Relaxed structures: Im-3m W(110) on P4/mmm TiAl(110)

9 cells of W(110) on 4 of TiAl(110), with [1-12] along [1-10]; the film is strained by +2.6% and −1.0% in the plane and −0.5% along its normal. The learned potential PET-MAD placed the film on the substrate, for up to three pairs of terminations. DFT then relaxed up to 6 Å on each side of the interface, with the rest of the substrate held and the rest of the film rigid, and the same atoms of each slab alone.

The interface (Al24Ti24W54), relaxed in r2SCAN+rVV10:
102
Lattice="7.9371 0 0 0 8.1226 0 0 0 38.4" pbc="T T F"
Ti 1.981 -0.001 7.597
Ti 5.949 -0.001 7.597
Al 3.966 2.028 7.598
Al 7.934 2.028 7.598
Ti 1.981 4.061 7.597
Ti 5.949 4.061 7.597
Al 3.966 6.089 7.598
Al 7.934 6.089 7.598
Al 1.984 2.029 9.53
Al 5.953 2.029 9.53
Al 1.984 6.091 9.53
Al 5.953 6.091 9.53
Ti 0.001 4.059 9.566
Ti 3.97 4.059 9.566
Ti 0.001 8.121 9.566
Ti 3.97 8.121 9.566
Ti 1.984 0 11.535
Ti 5.952 0 11.535
Al 3.967 2.03 11.531
Al 7.936 2.03 11.531
Ti 1.984 4.061 11.535
Ti 5.952 4.061 11.535
Al 3.967 6.091 11.531
Al 7.936 6.091 11.531
Ti 0.006 0.031 13.492
Al 1.999 2.039 13.527
Al 5.938 2.022 13.527
Ti 7.931 4.029 13.492
Ti 3.973 4.078 13.493
Al 1.973 6.081 13.517
Al 5.964 6.102 13.516
Ti 3.964 8.104 13.493
Al 0 2.03 15.47
Al 3.97 2.03 15.533
Ti 1.984 4.088 15.49
Ti 5.935 4.085 15.451
Al 0.001 6.091 15.528
Al 3.969 6.091 15.478
Ti 2.005 8.1 15.45
Ti 5.954 8.094 15.49
Ti 0.324 0.253 17.534
Al 5.848 1.795 17.522
Al 2.093 2.265 17.524
Ti 7.615 3.808 17.536
Ti 4.169 4.292 17.641
Ti 3.774 7.891 17.64
Al 1.625 5.826 17.659
Al 6.316 6.358 17.658
W 5.36 0.226 19.805
W 0.006 2.029 19.765
W 2.59 3.831 19.805
W 2.632 1.087 19.853
W 5.317 2.969 19.853
W 0.022 4.769 19.904
W 5.265 5.621 19.899
W 2.684 6.557 19.9
W 7.928 7.41 19.902
W 6.618 1.123 22.05
W 3.975 2.028 22.043
W 1.33 0.237 22.067
W 1.332 2.933 22.05
W 6.62 3.819 22.067
W 3.967 4.727 22.068
W 1.337 5.632 22.077
W 6.613 6.547 22.077
W 3.983 7.452 22.068
W 5.298 0.225 24.278
W 2.653 1.13 24.278
W 0.006 2.028 24.279
W 5.296 2.926 24.278
W 2.652 3.831 24.278
W 0.006 4.733 24.283
W 5.298 5.636 24.282
W 2.652 6.543 24.282
W 0.007 7.446 24.283
W 1.329 0.223 26.497
W 6.621 1.126 26.497
W 3.975 2.028 26.497
W 1.329 2.931 26.497
W 6.621 3.833 26.497
W 3.975 4.736 26.497
W 1.329 5.638 26.497
W 6.621 6.541 26.497
W 3.975 7.443 26.497
W 5.301 0.224 28.714
W 2.655 1.127 28.714
W 0.01 2.029 28.714
W 5.301 2.932 28.714
W 2.655 3.834 28.714
W 0.01 4.737 28.714
W 5.301 5.639 28.714
W 2.655 6.542 28.714
W 0.01 7.444 28.714
W 1.335 0.224 30.849
W 6.627 1.127 30.849
W 3.981 2.029 30.849
W 1.335 2.932 30.849
W 6.627 3.834 30.849
W 3.981 4.737 30.849
W 1.335 5.639 30.849
W 6.627 6.542 30.849
W 3.981 7.444 30.849

The strained slab of Im-3m W(110) alone (W54), relaxed in r2SCAN+rVV10:
54
Lattice="7.9371 0 0 0 8.1226 0 0 0 24" pbc="T T F"
W 5.299 0.221 6.531
W 2.653 1.123 6.531
W 0.007 2.026 6.531
W 5.299 2.928 6.531
W 2.653 3.831 6.531
W 0.007 4.733 6.531
W 5.299 5.636 6.531
W 2.653 6.538 6.531
W 0.007 7.441 6.531
W 1.329 0.22 8.667
W 6.621 1.122 8.667
W 3.975 2.025 8.667
W 1.329 2.928 8.667
W 6.621 3.83 8.667
W 3.975 4.733 8.667
W 1.329 5.635 8.667
W 6.621 6.537 8.667
W 3.975 7.44 8.667
W 5.298 0.22 10.902
W 2.652 1.123 10.902
W 0.006 2.025 10.902
W 5.298 2.928 10.902
W 2.652 3.83 10.902
W 0.006 4.733 10.902
W 5.298 5.635 10.902
W 2.652 6.538 10.902
W 0.006 7.44 10.902
W 1.328 0.22 13.113
W 6.62 1.123 13.113
W 3.974 2.025 13.113
W 1.328 2.928 13.113
W 6.62 3.83 13.113
W 3.974 4.733 13.113
W 1.328 5.635 13.113
W 6.62 6.538 13.113
W 3.974 7.44 13.113
W 5.3 0.221 15.33
W 2.655 1.124 15.33
W 0.009 2.026 15.33
W 5.3 2.929 15.33
W 2.655 3.831 15.33
W 0.009 4.734 15.33
W 5.3 5.636 15.33
W 2.655 6.539 15.33
W 0.009 7.441 15.33
W 1.335 0.221 17.465
W 6.626 1.124 17.465
W 3.98 2.026 17.465
W 1.335 2.929 17.465
W 6.626 3.831 17.465
W 3.98 4.734 17.465
W 1.335 5.636 17.465
W 6.626 6.539 17.465
W 3.98 7.441 17.465
